Relaxed structures from a DFT study of TiBr4 adsorbed on bare Mo(110)

They can include metastable forms and reference structures, such as a clean host or a free molecule. Learned potentials proposed many of the starting structures, and made any amorphous part.

A slab (Br4Mo64Ti), relaxed in r2SCAN+rVV10 with the first 32 atoms held:
69
Lattice="10.8912 0 0 -3.6304 10.2683 0 0 0 28" pbc="T T F"
Mo 0.908 1.284 5
Mo 3.63 1.284 5
Mo 6.353 1.284 5
Mo 9.076 1.284 5
Mo 0 3.851 5
Mo 2.723 3.851 5
Mo 5.446 3.851 5
Mo 8.168 3.851 5
Mo -0.908 6.418 5
Mo 1.815 6.418 5
Mo 4.538 6.418 5
Mo 7.261 6.418 5
Mo -1.815 8.985 5
Mo 0.908 8.985 5
Mo 3.63 8.985 5
Mo 6.353 8.985 5
Mo 0 0 7.223
Mo 2.723 0 7.223
Mo 5.446 0 7.223
Mo 8.168 0 7.223
Mo -0.908 2.567 7.223
Mo 1.815 2.567 7.223
Mo 4.538 2.567 7.223
Mo 7.261 2.567 7.223
Mo -1.815 5.134 7.223
Mo 0.908 5.134 7.223
Mo 3.63 5.134 7.223
Mo 6.353 5.134 7.223
Mo -2.723 7.701 7.223
Mo 0 7.701 7.223
Mo 2.723 7.701 7.223
Mo 5.446 7.701 7.223
Mo 3.609 1.259 9.434
Mo 2.715 3.827 9.433
Mo 5.454 3.873 9.433
Mo 4.559 6.442 9.434
Mo 0.903 1.272 9.454
Mo 6.354 1.274 9.456
Mo 9.065 1.291 9.462
Mo 0.008 3.85 9.461
Mo 8.161 3.851 9.461
Mo -0.896 6.41 9.462
Mo 1.814 6.428 9.456
Mo 7.266 6.429 9.454
Mo -1.829 8.97 9.458
Mo 0.908 8.983 9.464
Mo 3.63 8.986 9.465
Mo 6.368 8.999 9.458
Mo 4.481 2.495 11.534
Mo 3.688 5.208 11.533
Mo 0.016 0.02 11.588
Mo 2.7 0.011 11.601
Mo 8.15 0.023 11.59
Mo 1.803 2.618 11.645
Mo 9.975 2.561 11.57
Mo -1.805 5.14 11.571
Mo 6.366 5.083 11.644
Mo 0.018 7.678 11.59
Mo 5.467 7.69 11.601
Mo 8.152 7.68 11.588
Mo 7.295 2.569 11.65
Mo 0.874 5.132 11.651
Mo 2.65 7.75 11.656
Mo 1.889 10.22 11.657
Ti 4.08 3.848 13.606
Br 4.229 0.965 13.798
Br 3.938 6.736 13.797
Br 1.525 3.775 14.108
Br 6.64 3.925 14.107

A slab (Br4Mo64Ti), relaxed in r2SCAN+rVV10 with the first 32 atoms held:
69
Lattice="10.8912 0 0 -3.6304 10.2683 0 0 0 28" pbc="T T F"
Mo 0.908 1.284 5
Mo 3.63 1.284 5
Mo 6.353 1.284 5
Mo 9.076 1.284 5
Mo 0 3.851 5
Mo 2.723 3.851 5
Mo 5.446 3.851 5
Mo 8.168 3.851 5
Mo -0.908 6.418 5
Mo 1.815 6.418 5
Mo 4.538 6.418 5
Mo 7.261 6.418 5
Mo -1.815 8.985 5
Mo 0.908 8.985 5
Mo 3.63 8.985 5
Mo 6.353 8.985 5
Mo 0 0 7.223
Mo 2.723 0 7.223
Mo 5.446 0 7.223
Mo 8.168 0 7.223
Mo -0.908 2.567 7.223
Mo 1.815 2.567 7.223
Mo 4.538 2.567 7.223
Mo 7.261 2.567 7.223
Mo -1.815 5.134 7.223
Mo 0.908 5.134 7.223
Mo 3.63 5.134 7.223
Mo 6.353 5.134 7.223
Mo -2.723 7.701 7.223
Mo 0 7.701 7.223
Mo 2.723 7.701 7.223
Mo 5.446 7.701 7.223
Mo 5.423 3.826 9.434
Mo 4.53 6.394 9.434
Mo 7.269 6.441 9.433
Mo 6.374 9.009 9.434
Mo 0.922 1.298 9.457
Mo 3.615 1.268 9.457
Mo 6.353 1.282 9.465
Mo 9.076 1.285 9.464
Mo 2.718 3.839 9.455
Mo 8.169 3.84 9.456
Mo -0.011 3.858 9.462
Mo -0.915 6.418 9.461
Mo 1.823 6.417 9.461
Mo -1.811 8.996 9.455
Mo 0.919 8.977 9.462
Mo 3.629 8.995 9.456
Mo 6.296 5.061 11.533
Mo 5.503 7.775 11.534
Mo 1.833 2.587 11.588
Mo 4.515 2.579 11.602
Mo 9.965 2.589 11.59
Mo 0.897 5.127 11.57
Mo 3.617 5.186 11.645
Mo 0.01 7.706 11.571
Mo 8.181 7.651 11.644
Mo -0.924 10.248 11.587
Mo 1.833 10.246 11.59
Mo -3.609 10.258 11.602
Mo 8.095 0.049 11.656
Mo 7.335 2.518 11.656
Mo -1.782 5.136 11.65
Mo 2.689 7.698 11.651
Ti 5.899 6.418 13.605
Br 6.044 3.529 13.794
Br 5.753 9.308 13.797
Br 3.341 6.344 14.106
Br 8.456 6.494 14.108

A slab (Br4Mo64Ti), relaxed in rev-vdW-DF2 with the first 32 atoms held:
69
Lattice="10.9054 0 0 -3.6351 10.2817 0 0 0 28.0364" pbc="T T F"
Mo 0.909 1.286 5.007
Mo 3.635 1.286 5.007
Mo 6.361 1.286 5.007
Mo 9.088 1.286 5.007
Mo 0 3.856 5.007
Mo 2.727 3.856 5.007
Mo 5.453 3.856 5.007
Mo 8.179 3.856 5.007
Mo -0.909 6.426 5.007
Mo 1.817 6.426 5.007
Mo 4.544 6.426 5.007
Mo 7.27 6.426 5.007
Mo -1.817 8.997 5.007
Mo 0.909 8.997 5.007
Mo 3.635 8.997 5.007
Mo 6.361 8.997 5.007
Mo 0 0 7.232
Mo 2.727 0 7.232
Mo 5.453 0 7.232
Mo 8.179 0 7.232
Mo -0.909 2.57 7.232
Mo 1.817 2.57 7.232
Mo 4.544 2.57 7.232
Mo 7.27 2.57 7.232
Mo -1.817 5.141 7.232
Mo 0.909 5.141 7.232
Mo 3.635 5.141 7.232
Mo 6.361 5.141 7.232
Mo -2.727 7.711 7.232
Mo 0 7.711 7.232
Mo 2.727 7.711 7.232
Mo 5.453 7.711 7.232
Mo 5.43 3.832 9.442
Mo 4.537 6.402 9.447
Mo 7.277 6.449 9.446
Mo 6.383 9.02 9.442
Mo 0.923 1.3 9.469
Mo 3.62 1.269 9.469
Mo 6.363 1.286 9.476
Mo 9.086 1.285 9.475
Mo 2.721 3.844 9.465
Mo 8.18 3.846 9.469
Mo -0.012 3.864 9.473
Mo -0.917 6.426 9.472
Mo 1.826 6.426 9.473
Mo -1.813 9.008 9.465
Mo 0.921 8.987 9.473
Mo 3.634 9.005 9.469
Mo 6.309 5.063 11.547
Mo 5.507 7.79 11.547
Mo 1.831 2.593 11.602
Mo 4.523 2.579 11.612
Mo 9.984 2.59 11.606
Mo 0.9 5.132 11.586
Mo 0.008 7.718 11.586
Mo -3.616 10.274 11.611
Mo -0.921 10.259 11.601
Mo 1.829 10.261 11.606
Mo 8.101 0.05 11.671
Mo 7.348 2.519 11.672
Mo -1.783 5.141 11.664
Mo 3.622 5.193 11.655
Mo 2.692 7.71 11.665
Mo 8.192 7.66 11.654
Ti 5.907 6.427 13.619
Br 6.055 3.518 13.812
Br 5.757 9.336 13.815
Br 3.337 6.362 14.112
Br 8.475 6.493 14.114

A slab (Br4Mo64Ti), relaxed in vdW-DF2 with the first 32 atoms held:
69
Lattice="11.1831 0 0 -3.7277 10.5435 0 0 0 28.7504" pbc="T T F"
Mo 0.932 1.318 5.134
Mo 3.727 1.318 5.134
Mo 6.523 1.318 5.134
Mo 9.319 1.318 5.134
Mo 0 3.954 5.134
Mo 2.796 3.954 5.134
Mo 5.592 3.954 5.134
Mo 8.387 3.954 5.134
Mo -0.932 6.59 5.134
Mo 1.864 6.59 5.134
Mo 4.66 6.59 5.134
Mo 7.456 6.59 5.134
Mo -1.864 9.226 5.134
Mo 0.932 9.226 5.134
Mo 3.727 9.226 5.134
Mo 6.523 9.226 5.134
Mo 0 0 7.417
Mo 2.796 0 7.417
Mo 5.592 0 7.417
Mo 8.387 0 7.417
Mo -0.932 2.636 7.417
Mo 1.864 2.636 7.417
Mo 4.66 2.636 7.417
Mo 7.456 2.636 7.417
Mo -1.864 5.272 7.417
Mo 0.932 5.272 7.417
Mo 3.727 5.272 7.417
Mo 6.523 5.272 7.417
Mo -2.796 7.907 7.417
Mo 0 7.907 7.417
Mo 2.796 7.907 7.417
Mo 5.592 7.907 7.417
Mo 0.936 1.324 9.718
Mo 3.723 1.311 9.718
Mo 6.538 1.306 9.704
Mo 9.304 1.33 9.703
Mo 5.581 3.945 9.702
Mo 0.004 3.955 9.701
Mo 2.794 3.956 9.704
Mo 8.385 3.95 9.713
Mo -0.95 6.599 9.729
Mo 1.883 6.58 9.729
Mo 4.672 6.561 9.711
Mo 7.442 6.618 9.71
Mo -1.862 9.223 9.704
Mo 0.928 9.224 9.701
Mo 3.73 9.229 9.713
Mo 6.533 9.234 9.702
Mo 0.034 0.023 11.851
Mo -0.918 2.638 11.887
Mo 4.623 2.614 11.852
Mo 1.858 2.658 11.897
Mo 6.482 5.22 11.914
Mo -1.821 5.264 11.862
Mo 0.941 5.251 11.887
Mo -0.01 7.926 11.887
Mo 2.753 7.915 11.863
Mo 5.634 7.96 11.914
Mo -0.925 10.521 11.896
Mo 1.849 10.541 11.887
Mo 8.321 0.038 11.963
Mo 7.522 2.597 11.963
Mo 3.739 5.286 12.038
Mo 8.375 7.895 12.037
Ti 6.057 6.59 14.13
Br 7.052 3.964 14.419
Br 5.061 9.217 14.422
Br 3.71 5.636 14.804
Br 8.404 7.547 14.806

A slab (Br4Mo64Ti), relaxed in rev-vdW-DF2 with the first 32 atoms held:
69
Lattice="10.9054 0 0 -3.6351 10.2817 0 0 0 28.0364" pbc="T T F"
Mo 0.909 1.286 5.007
Mo 3.635 1.286 5.007
Mo 6.361 1.286 5.007
Mo 9.088 1.286 5.007
Mo 0 3.856 5.007
Mo 2.727 3.856 5.007
Mo 5.453 3.856 5.007
Mo 8.179 3.856 5.007
Mo -0.909 6.426 5.007
Mo 1.817 6.426 5.007
Mo 4.544 6.426 5.007
Mo 7.27 6.426 5.007
Mo -1.817 8.997 5.007
Mo 0.909 8.997 5.007
Mo 3.635 8.997 5.007
Mo 6.361 8.997 5.007
Mo 0 0 7.232
Mo 2.727 0 7.232
Mo 5.453 0 7.232
Mo 8.179 0 7.232
Mo -0.909 2.57 7.232
Mo 1.817 2.57 7.232
Mo 4.544 2.57 7.232
Mo 7.27 2.57 7.232
Mo -1.817 5.141 7.232
Mo 0.909 5.141 7.232
Mo 3.635 5.141 7.232
Mo 6.361 5.141 7.232
Mo -2.727 7.711 7.232
Mo 0 7.711 7.232
Mo 2.727 7.711 7.232
Mo 5.453 7.711 7.232
Mo 2.734 3.85 9.42
Mo 6.375 8.987 9.442
Mo 0.887 1.265 9.45
Mo 3.63 1.292 9.47
Mo 6.348 1.295 9.463
Mo 9.09 1.282 9.479
Mo 0.002 3.845 9.472
Mo 5.444 3.858 9.47
Mo 8.182 3.855 9.465
Mo -0.9 6.419 9.464
Mo 1.828 6.428 9.472
Mo 7.272 6.424 9.468
Mo 4.556 6.453 9.45
Mo -1.815 8.996 9.468
Mo 0.91 8.994 9.465
Mo 3.639 8.995 9.479
Mo 5.459 0.011 11.603
Mo 8.162 0.012 11.578
Mo 1.827 2.557 11.616
Mo 7.262 2.561 11.602
Mo 9.928 2.608 11.631
Mo 3.651 5.137 11.615
Mo 6.432 5.092 11.595
Mo -1.811 5.151 11.607
Mo -0.007 7.702 11.606
Mo 5.474 7.683 11.599
Mo 8.176 7.713 11.601
Mo 2.668 7.764 11.631
Mo -0.84 10.231 11.595
Mo -3.601 10.271 11.599
Mo 0.915 5.136 11.678
Mo 4.513 2.591 11.753
Br 0.375 1.638 13.732
Ti 2.726 3.859 13.695
Br 4.033 6.812 13.733
Br 4.678 2.479 14.449
Br 0.74 5.262 14.366

A slab (Br4Mo64Ti), relaxed in vdW-DF2 with the first 32 atoms held:
69
Lattice="11.1831 0 0 -3.7277 10.5435 0 0 0 28.7504" pbc="T T F"
Mo 0.932 1.318 5.134
Mo 3.727 1.318 5.134
Mo 6.523 1.318 5.134
Mo 9.319 1.318 5.134
Mo 0 3.954 5.134
Mo 2.796 3.954 5.134
Mo 5.592 3.954 5.134
Mo 8.387 3.954 5.134
Mo -0.932 6.59 5.134
Mo 1.864 6.59 5.134
Mo 4.66 6.59 5.134
Mo 7.456 6.59 5.134
Mo -1.864 9.226 5.134
Mo 0.932 9.226 5.134
Mo 3.727 9.226 5.134
Mo 6.523 9.226 5.134
Mo 0 0 7.417
Mo 2.796 0 7.417
Mo 5.592 0 7.417
Mo 8.387 0 7.417
Mo -0.932 2.636 7.417
Mo 1.864 2.636 7.417
Mo 4.66 2.636 7.417
Mo 7.456 2.636 7.417
Mo -1.864 5.272 7.417
Mo 0.932 5.272 7.417
Mo 3.727 5.272 7.417
Mo 6.523 5.272 7.417
Mo -2.796 7.907 7.417
Mo 0 7.907 7.417
Mo 2.796 7.907 7.417
Mo 5.592 7.907 7.417
Mo 0.906 1.295 9.697
Mo 3.721 1.327 9.714
Mo 6.505 1.331 9.705
Mo 9.323 1.314 9.724
Mo 0.002 3.942 9.724
Mo 2.804 3.948 9.687
Mo 5.58 3.958 9.714
Mo 8.392 3.952 9.702
Mo -0.92 6.581 9.709
Mo 1.876 6.591 9.724
Mo 4.673 6.622 9.696
Mo 7.457 6.587 9.708
Mo -1.861 9.225 9.708
Mo 0.935 9.222 9.702
Mo 3.732 9.223 9.723
Mo 6.54 9.213 9.684
Mo 5.597 0.009 11.889
Mo 8.372 0.01 11.858
Mo 1.879 2.623 11.936
Mo 7.448 2.629 11.89
Mo 10.169 2.678 11.929
Mo 6.597 5.219 11.884
Mo -1.855 5.28 11.895
Mo 3.746 5.262 11.937
Mo -0.004 7.896 11.896
Mo 5.628 7.878 11.895
Mo 8.375 7.916 11.896
Mo 2.728 7.97 11.929
Mo -3.687 10.52 11.895
Mo -0.858 10.49 11.883
Mo 0.935 5.269 11.989
Mo 4.626 2.659 12.059
Br 0.275 1.615 14.149
Ti 2.81 3.942 14.06
Br 4.162 7.109 14.149
Br 0.822 5.349 14.843
Br 4.765 2.561 14.919
